Relaxed structures: R-3c Ga2O3(0001) on R-3m GeSb2Te4(0001)

3 cells of Ga2O3(0001) on 4 of GeSb2Te4(0001), with [01-10] along [1-210]; the film is strained by −1.3% and −1.3% in the plane and +1.1% along its normal. The learned potential PET-MAD placed the film on the substrate, for up to three pairs of terminations. DFT then relaxed up to 6 Å on each side of the interface, with the rest of the substrate held and the rest of the film rigid, and the same atoms of each slab alone.

The interface (48 Ga, 8 Ge, 72 O, 16 Sb and 32 Te atoms), relaxed in r2SCAN+rVV10:
176
Lattice="8.5197 0 0 -4.2598 7.3783 0 0 0 57.6" pbc="T T F"
Te 0.002 2.46 7.033
Te 4.262 2.46 7.033
Te -2.128 6.149 7.033
Te 2.132 6.149 7.033
Sb 2.136 1.232 8.732
Sb 6.395 1.232 8.732
Sb 0.006 4.921 8.732
Sb 4.265 4.921 8.732
Te 0.001 0.002 10.742
Te 4.261 0.002 10.742
Te -2.129 3.692 10.742
Te 2.131 3.692 10.742
Ge 0 2.459 12.399
Ge 4.26 2.459 12.399
Ge -2.13 6.149 12.399
Ge 2.13 6.149 12.399
Te 2.13 1.23 14.088
Te 6.39 1.23 14.088
Te 0 4.919 14.088
Te 4.26 4.919 14.088
Sb 0 0 16.096
Sb 4.26 0 16.096
Sb -2.13 3.689 16.096
Sb 2.13 3.689 16.096
Te 0 2.459 17.796
Te 4.26 2.459 17.796
Te -2.13 6.149 17.796
Te 2.13 6.149 17.796
Te 2.13 1.23 20.752
Te 6.39 1.23 20.752
Te 0 4.919 20.752
Te 4.26 4.919 20.752
Sb 0 0 22.452
Sb 4.26 0 22.452
Sb -2.13 3.689 22.452
Sb 2.13 3.689 22.452
Te 0 2.459 24.46
Te 4.26 2.459 24.46
Te -2.13 6.149 24.46
Te 2.13 6.149 24.46
Ge 2.13 1.23 26.149
Ge 6.39 1.23 26.149
Ge 0 4.919 26.149
Ge 4.26 4.919 26.149
Te 0.041 0.01 27.837
Te 2.135 3.691 27.81
Te 6.362 3.654 27.847
Te 0.025 7.356 27.811
Sb 4.37 2.535 29.797
Sb 2.08 6.146 29.806
Sb -0.009 2.371 29.869
Sb -2.207 6.195 29.866
Te 0.045 4.935 31.508
Te 4.298 4.905 31.541
Te 2.044 1.16 31.591
Te 6.399 1.224 31.552
Ga 0.893 0.595 34.231
Ga 0.849 5.494 34.222
O 5.184 1.291 34.546
O -0.666 1.405 34.536
Ga 5.138 3.058 34.458
O -1.876 3.982 34.52
O -3.334 6.219 34.539
O 2.343 6.427 34.513
O 2.361 1.524 34.633
O 0.944 3.748 34.576
O 3.574 3.874 34.553
O -0.681 6.345 34.565
Ga 3.717 0.581 35.507
Ga -0.538 3.041 35.474
Ga 3.698 5.522 35.463
Ga 6.554 0.576 35.796
Ga 2.285 3.055 35.844
Ga -1.963 5.515 35.808
O 3.711 2.12 36.831
O 0.764 2.3 36.839
O 6.646 2.278 36.786
O -0.563 4.567 36.819
O 2.403 4.746 36.825
O 5.039 4.745 36.79
O 3.697 7.026 36.805
O -1.857 7.189 36.84
O 0.782 7.22 36.822
Ga 0.868 0.583 37.676
Ga 5.14 3.052 37.694
Ga 0.865 5.51 37.675
Ga -0.541 3.049 38.235
Ga 3.703 5.507 38.234
Ga 3.71 0.59 38.251
O -0.427 1.339 39.079
O 2.167 1.333 39.089
O 5.128 1.554 39.088
O -2.087 3.791 39.079
O 3.84 3.804 39.086
O 0.869 4.014 39.086
O -0.422 6.26 39.088
O 2.168 6.254 39.084
O -3.397 6.466 39.079
Ga 6.551 0.589 39.922
Ga 2.291 3.049 39.922
Ga -1.969 5.508 39.922
Ga 0.871 0.59 40.492
Ga 5.131 3.049 40.492
Ga 0.871 5.508 40.492
O 6.55 2.085 41.338
O 0.997 2.301 41.338
O 3.586 2.301 41.337
O 2.29 4.544 41.338
O -0.673 4.761 41.337
O 5.256 4.76 41.338
O -1.97 7.004 41.338
O 0.997 7.219 41.338
O 3.586 7.22 41.337
Ga 3.71 0.589 42.182
Ga -0.549 3.048 42.182
Ga 3.71 5.508 42.182
Ga 6.551 0.589 42.754
Ga 2.291 3.049 42.754
Ga -1.969 5.508 42.754
O 2.414 1.336 43.597
O 5.006 1.337 43.599
O -0.549 1.554 43.597
O -1.845 3.796 43.597
O 0.746 3.796 43.599
O 3.711 4.013 43.597
O -3.514 6.255 43.599
O 2.414 6.255 43.597
O -0.549 6.472 43.597
Ga 0.871 0.589 44.444
Ga 5.131 3.049 44.444
Ga 0.871 5.508 44.444
Ga 3.711 0.59 45.013
Ga -0.549 3.049 45.013
Ga 3.711 5.508 45.013
O 0.87 2.085 45.859
O 3.836 2.301 45.859
O 6.426 2.301 45.859
O 5.13 4.544 45.859
O -0.423 4.76 45.859
O 2.167 4.761 45.859
O 0.87 7.004 45.859
O -2.093 7.22 45.859
O 3.837 7.219 45.859
Ga 6.55 0.589 46.707
Ga 2.29 3.048 46.707
Ga -1.97 5.508 46.707
Ga 0.871 0.589 47.261
Ga 5.131 3.048 47.261
Ga 0.871 5.507 47.261
O 5.228 1.343 48.128
O -0.653 1.358 48.13
O 2.3 1.526 48.129
O 0.969 3.802 48.128
O 3.606 3.817 48.13
O -1.96 3.986 48.129
O -3.291 6.261 48.128
O -0.653 6.277 48.13
O 2.3 6.445 48.129
Ga 3.712 0.589 49.138
Ga -0.548 3.049 49.138
Ga 3.712 5.508 49.138
Ga 6.552 0.589 49.479
Ga 2.292 3.048 49.479
Ga -1.967 5.507 49.479
O 3.643 2.116 50.397
O 6.684 2.224 50.396
O 0.81 2.346 50.397
O -0.617 4.576 50.397
O 2.424 4.684 50.396
O 5.07 4.805 50.397
O 3.643 7.035 50.397
O -1.836 7.143 50.396
O 0.81 7.264 50.397
Ga 0.872 0.59 50.562
Ga 5.132 3.049 50.562
Ga 0.872 5.509 50.562

The strained slab of R-3c Ga2O3(0001) alone (48 Ga and 72 O atoms), relaxed in r2SCAN+rVV10:
120
Lattice="8.5197 0 0 -4.2598 7.3783 0 0 0 30.24" pbc="T T F"
Ga 0.868 0.588 7.068
Ga 5.128 3.047 7.068
Ga 0.868 5.507 7.068
O 5.189 1.289 7.197
O -0.685 1.414 7.197
O 2.36 1.519 7.197
O 0.929 3.749 7.197
O 3.575 3.874 7.197
O -1.9 3.979 7.197
O -3.33 6.208 7.197
O -0.685 6.333 7.197
O 2.36 6.439 7.197
Ga 3.708 0.588 8.115
Ga -0.552 3.047 8.115
Ga 3.708 5.507 8.115
Ga 6.548 0.588 8.455
Ga 2.288 3.047 8.455
Ga -1.972 5.507 8.455
O 3.701 2.113 9.461
O 0.772 2.291 9.461
O 6.65 2.28 9.461
O -0.558 4.573 9.461
O 2.39 4.739 9.461
O 5.032 4.75 9.461
O 3.702 7.032 9.461
O -1.869 7.199 9.461
O 0.772 7.21 9.461
Ga 0.868 0.588 10.34
Ga 5.128 3.047 10.34
Ga 0.868 5.507 10.34
Ga 3.708 0.588 10.878
Ga -0.552 3.048 10.878
Ga 3.708 5.507 10.878
O -0.426 1.342 11.732
O 2.168 1.333 11.732
O 5.122 1.55 11.732
O -2.091 3.792 11.732
O 3.834 3.802 11.732
O 0.862 4.009 11.732
O -0.426 6.261 11.732
O 2.168 6.252 11.732
O -3.398 6.469 11.732
Ga 6.548 0.589 12.572
Ga 2.288 3.048 12.572
Ga -1.972 5.508 12.572
Ga 0.868 0.589 13.141
Ga 5.128 3.049 13.141
Ga 0.868 5.508 13.141
O 6.547 2.084 13.987
O 0.994 2.3 13.987
O 3.584 2.301 13.986
O 2.287 4.543 13.987
O -0.676 4.76 13.986
O 5.254 4.759 13.987
O -1.973 7.003 13.987
O 0.994 7.219 13.987
O 3.584 7.22 13.986
Ga 3.708 0.588 14.831
Ga -0.552 3.048 14.831
Ga 3.707 5.507 14.831
Ga 6.548 0.589 15.403
Ga 2.288 3.048 15.403
Ga -1.972 5.507 15.403
O 2.411 1.336 16.246
O 5.003 1.336 16.249
O -0.552 1.553 16.247
O -1.848 3.795 16.246
O 0.743 3.795 16.249
O 3.708 4.012 16.247
O -3.517 6.255 16.249
O 2.411 6.255 16.246
O -0.552 6.472 16.247
Ga 0.868 0.589 17.093
Ga 5.128 3.048 17.093
Ga 0.868 5.508 17.093
Ga 3.708 0.589 17.663
Ga -0.552 3.049 17.663
Ga 3.708 5.508 17.663
O 0.867 2.084 18.509
O 3.834 2.3 18.509
O 6.423 2.301 18.508
O 5.127 4.543 18.509
O -0.426 4.759 18.509
O 2.164 4.76 18.508
O 0.867 7.003 18.509
O -2.096 7.22 18.508
O 3.834 7.219 18.509
Ga 6.547 0.588 19.356
Ga 2.287 3.048 19.356
Ga -1.973 5.507 19.356
Ga 0.868 0.588 19.91
Ga 5.128 3.047 19.91
Ga 0.868 5.507 19.91
O 5.226 1.342 20.778
O -0.656 1.357 20.779
O 2.297 1.526 20.778
O 0.966 3.801 20.778
O 3.603 3.817 20.779
O -1.963 3.985 20.778
O -3.294 6.261 20.778
O -0.656 6.276 20.779
O 2.297 6.445 20.778
Ga 3.709 0.589 21.787
Ga -0.551 3.048 21.787
Ga 3.709 5.507 21.787
Ga 6.549 0.588 22.128
Ga 2.29 3.047 22.128
Ga -1.97 5.507 22.128
O 3.64 2.116 23.046
O 6.681 2.224 23.046
O 0.807 2.345 23.046
O -0.62 4.575 23.046
O 2.421 4.683 23.046
O 5.067 4.804 23.046
O 3.64 7.035 23.046
O -1.839 7.142 23.046
O 0.807 7.264 23.046
Ga 0.869 0.589 23.212
Ga 5.129 3.049 23.212
Ga 0.869 5.508 23.212
